Relaxed structures: P4/nmm ZrSiS(001) on P6/mmm LaCu2(0001)

6 cells of ZrSiS(001) on 5 of LaCu2(0001), with [010] along [1-100]; the film is strained by +4.7% and +0.7% in the plane and −1.6% along its normal. The learned potential PET-MAD placed the film on the substrate, for up to three pairs of terminations. DFT then relaxed up to 6 Å on each side of the interface, with the rest of the substrate held and the rest of the film rigid, and the same atoms of each slab alone.

The interface (30 Cu, 15 La, 24 S, 24 Si and 24 Zr atoms), relaxed in r2SCAN+rVV10:
117
Lattice="0 7.4189 0 -10.7083 -3.7095 0 0 0 40.32" pbc="T T F"
Cu -8.561 -2.464 7.34
Cu -10.703 -1.228 7.338
Cu -6.42 -1.228 7.338
Cu -10.703 1.245 7.34
Cu -6.42 1.245 7.34
Cu -2.136 1.245 7.34
Cu -8.562 2.481 7.338
Cu -4.278 2.481 7.338
Cu -4.278 4.955 7.34
Cu -2.137 6.191 7.338
La -10.702 -3.705 9.097
La -8.56 0.005 9.097
La -4.277 0.005 9.097
La -6.419 3.714 9.097
La -2.136 3.714 9.097
Cu -8.566 -2.47 11.019
Cu -6.426 -1.233 11.022
Cu -6.424 1.24 11.019
Cu -2.141 1.24 11.019
Cu -8.568 2.476 11.022
Cu -4.284 2.476 11.022
Cu -0.001 2.476 11.022
Cu -4.282 4.949 11.019
Cu 0.001 4.949 11.019
Cu -2.143 6.186 11.022
La -10.703 -3.706 12.856
La -8.564 -0.006 12.891
La -4.258 0.005 12.878
La -6.449 3.693 12.86
La -2.173 3.698 12.883
Cu -8.571 -2.479 14.826
Cu -6.42 -1.247 14.819
Cu -6.418 1.185 14.825
Cu -8.574 2.426 14.823
Cu -0.014 2.473 14.812
Cu -0.011 4.898 14.803
Cu -2.142 6.148 14.849
Cu -2.143 1.213 14.854
Cu -4.294 2.454 14.857
Cu -4.294 4.92 14.853
La -10.667 3.666 16.582
La -6.505 3.668 16.599
La -8.561 -0.041 16.749
La -4.195 -0.039 16.683
La -2.218 3.663 16.712
S -10.444 -1.837 18.864
S -6.897 -1.849 18.884
S -10.443 1.758 18.866
S -6.901 1.776 18.887
S -3.311 1.821 18.927
S -3.309 5.519 18.928
Zr -5.13 -0.038 20.04
Zr -1.553 -0.041 19.99
Zr -8.665 3.672 19.973
Zr -5.071 3.673 20.001
Zr -8.674 -0.038 20.074
Zr -1.503 3.67 20.054
Si -8.668 -1.91 22.102
Si -10.454 -0.04 22.149
Si -6.883 -0.037 22.146
Si -3.309 -0.039 22.126
Si -8.67 1.832 22.102
Si -5.101 1.822 22.102
Si -1.528 1.806 22.102
Si -10.45 3.671 22.102
Si -6.889 3.671 22.108
Si -3.319 3.671 22.132
Si -5.099 5.52 22.103
Si -1.53 5.536 22.103
Zr -10.453 -1.893 24.292
Zr -6.884 -1.893 24.292
Zr -10.453 1.816 24.292
Zr -6.884 1.816 24.292
Zr -3.315 1.816 24.292
Zr -3.315 5.526 24.292
S -8.669 -0.039 25.14
S -5.099 -0.039 25.14
S -1.53 -0.039 25.14
S -8.669 3.671 25.14
S -5.099 3.671 25.14
S -1.53 3.671 25.14
S -10.454 -1.894 27.095
S -6.884 -1.894 27.095
S -10.454 1.816 27.095
S -6.884 1.816 27.095
S -3.315 1.816 27.095
S -3.315 5.525 27.095
Zr -8.669 -0.039 27.943
Zr -5.1 -0.039 27.943
Zr -1.53 -0.039 27.943
Zr -8.669 3.67 27.943
Zr -5.1 3.67 27.943
Zr -1.53 3.67 27.943
Si -8.669 -1.895 30.077
Si -10.455 -0.037 30.09
Si -6.886 -0.037 30.09
Si -3.316 -0.037 30.09
Si -8.669 1.815 30.077
Si -5.1 1.815 30.077
Si -1.53 1.815 30.077
Si -10.455 3.673 30.09
Si -6.886 3.673 30.09
Si -3.316 3.673 30.09
Si -5.1 5.524 30.077
Si -1.53 5.524 30.077
Zr -10.451 -1.892 32.225
Zr -6.882 -1.892 32.225
Zr -10.451 1.817 32.225
Zr -6.882 1.817 32.225
Zr -3.312 1.817 32.225
Zr -3.312 5.527 32.225
S -8.667 -0.037 33.128
S -5.098 -0.037 33.128
S -1.528 -0.037 33.128
S -8.667 3.673 33.128
S -5.098 3.673 33.128
S -1.528 3.673 33.128

The strained slab of P4/nmm ZrSiS(001) alone (24 S, 24 Si and 24 Zr atoms), relaxed in r2SCAN+rVV10:
72
Lattice="0 7.4189 0 -10.7083 -3.7095 0 0 0 28" pbc="T T F"
S -10.454 -1.896 6.928
S -6.885 -1.896 6.928
S -10.454 1.813 6.928
S -6.885 1.813 6.928
S -3.315 1.813 6.928
S -3.315 5.523 6.928
Zr -8.669 -0.041 7.858
Zr -5.1 -0.041 7.858
Zr -1.53 -0.041 7.858
Zr -8.669 3.668 7.858
Zr -5.1 3.668 7.858
Zr -1.53 3.668 7.858
Si -8.669 -1.896 10.001
Si -10.454 -0.042 10.012
Si -6.884 -0.042 10.012
Si -3.315 -0.042 10.013
Si -8.669 1.813 10.001
Si -5.1 1.813 10.001
Si -1.53 1.813 10.001
Si -10.454 3.668 10.012
Si -6.884 3.668 10.013
Si -3.315 3.668 10.012
Si -5.1 5.523 10.001
Si -1.53 5.523 10.001
Zr -10.454 -1.897 12.181
Zr -6.885 -1.897 12.181
Zr -10.454 1.813 12.181
Zr -6.885 1.813 12.181
Zr -3.315 1.813 12.181
Zr -3.315 5.522 12.181
S -8.669 -0.042 13.029
S -5.1 -0.042 13.029
S -1.53 -0.042 13.029
S -8.669 3.667 13.029
S -5.1 3.667 13.029
S -1.53 3.667 13.029
S -10.454 -1.897 14.984
S -6.885 -1.897 14.984
S -10.454 1.812 14.984
S -6.885 1.812 14.984
S -3.316 1.812 14.984
S -3.316 5.522 14.984
Zr -8.67 -0.042 15.832
Zr -5.1 -0.043 15.832
Zr -1.531 -0.042 15.832
Zr -8.67 3.667 15.832
Zr -5.1 3.667 15.832
Zr -1.531 3.667 15.832
Si -8.67 -1.898 17.966
Si -10.456 -0.04 17.979
Si -6.886 -0.04 17.979
Si -3.317 -0.04 17.979
Si -8.67 1.811 17.966
Si -5.1 1.811 17.966
Si -1.531 1.811 17.966
Si -10.456 3.669 17.979
Si -6.886 3.669 17.979
Si -3.317 3.669 17.979
Si -5.1 5.521 17.966
Si -1.531 5.521 17.966
Zr -10.452 -1.896 20.114
Zr -6.883 -1.896 20.114
Zr -10.452 1.814 20.114
Zr -6.883 1.814 20.114
Zr -3.313 1.814 20.114
Zr -3.313 5.523 20.114
S -8.668 -0.04 21.017
S -5.098 -0.04 21.017
S -1.529 -0.04 21.017
S -8.668 3.669 21.017
S -5.098 3.669 21.017
S -1.529 3.669 21.017

The interface (30 Cu, 15 La, 24 S, 24 Si and 24 Zr atoms), relaxed in r2SCAN+rVV10:
117
Lattice="0 7.4189 0 -10.7083 -3.7095 0 0 0 38.4" pbc="T T F"
La -8.565 -0.006 6.668
La -4.281 -0.006 6.668
La -10.706 3.703 6.668
La -6.423 3.703 6.668
La -2.14 3.703 6.668
Cu -8.562 -2.477 8.301
Cu -10.706 -1.24 8.304
Cu -6.423 -1.24 8.304
Cu -10.704 1.233 8.301
Cu -6.421 1.233 8.301
Cu -2.138 1.233 8.301
Cu -8.564 2.469 8.304
Cu -4.281 2.469 8.304
Cu -4.279 4.942 8.301
Cu -2.139 6.179 8.304
La -8.573 -0.006 10.26
La -4.29 -0.006 10.26
La -6.432 3.703 10.26
La -2.148 3.703 10.26
La -0.007 7.413 10.26
Cu -2.146 1.218 12.148
Cu -6.428 1.256 12.07
Cu -8.568 2.535 12.073
Cu -4.253 2.452 12.14
Cu -4.291 4.928 12.143
Cu -0.007 4.968 12.079
Cu -2.175 6.162 12.145
Cu -10.705 -1.245 12.183
Cu -6.438 -1.247 12.172
Cu -8.577 -2.44 12.37
La -8.563 0.306 14.025
La -4.41 -0.026 14.104
La -6.306 3.638 14.09
La -2.033 3.686 14.101
La -0.128 7.346 14.106
Cu -8.572 -2.278 15.137
Cu -10.686 -1.306 15.878
Cu -6.459 -1.317 15.884
Cu -2.155 1.212 15.892
Cu -4.284 2.4 15.894
Cu -4.283 4.909 15.893
Cu -2.16 6.108 15.902
Cu -10.627 1.371 16.117
Cu -6.514 1.374 16.121
Cu -8.568 2.857 16.08
S -3.177 -0.227 17.73
S -10.318 3.412 17.723
S -6.817 3.408 17.731
S -3.248 3.485 17.722
S -10.338 -0.241 17.848
S -6.797 -0.239 17.846
Zr -8.566 -2.13 18.701
Zr -8.567 1.593 18.739
Zr -4.994 1.609 18.72
Zr -1.406 1.612 18.712
Zr -5.019 5.324 18.711
Zr -1.431 5.318 18.719
Si -10.35 -2.119 20.849
Si -8.568 -0.27 20.845
Si -4.987 -0.253 20.832
Si -1.423 -0.252 20.829
Si -3.207 1.603 20.848
Si -8.568 3.45 20.842
Si -5 3.457 20.828
Si -1.439 3.456 20.831
Si -6.785 -2.118 20.851
Si -10.361 1.601 20.867
Si -6.776 1.601 20.866
Si -3.219 5.312 20.851
Zr -10.351 -0.256 23.02
Zr -6.782 -0.256 23.02
Zr -3.212 -0.256 23.02
Zr -10.351 3.454 23.02
Zr -6.782 3.454 23.02
Zr -3.212 3.454 23.02
S -8.567 -2.111 23.869
S -8.567 1.598 23.869
S -4.997 1.598 23.869
S -1.428 1.598 23.869
S -4.997 5.308 23.869
S -1.428 5.308 23.869
S -10.352 -0.256 25.824
S -6.782 -0.256 25.824
S -3.213 -0.256 25.824
S -10.352 3.453 25.824
S -6.782 3.453 25.824
S -3.213 3.453 25.824
Zr -8.567 -2.111 26.671
Zr -8.567 1.598 26.671
Zr -4.998 1.598 26.671
Zr -1.428 1.598 26.671
Zr -4.998 5.308 26.671
Zr -1.428 5.308 26.671
Si -10.353 -2.109 28.819
Si -6.784 -2.109 28.819
Si -8.567 -0.258 28.805
Si -4.998 -0.258 28.805
Si -1.428 -0.258 28.805
Si -10.353 1.6 28.819
Si -6.784 1.6 28.819
Si -3.214 1.6 28.819
Si -8.567 3.452 28.805
Si -4.998 3.452 28.805
Si -1.428 3.452 28.805
Si -3.214 5.31 28.819
Zr -10.349 -0.255 30.954
Zr -6.78 -0.255 30.954
Zr -3.211 -0.255 30.954
Zr -10.349 3.454 30.954
Zr -6.78 3.454 30.954
Zr -3.21 3.454 30.954
S -8.565 -2.109 31.857
S -8.565 1.601 31.857
S -4.996 1.601 31.857
S -1.427 1.6 31.857
S -4.996 5.31 31.857
S -1.427 5.31 31.857
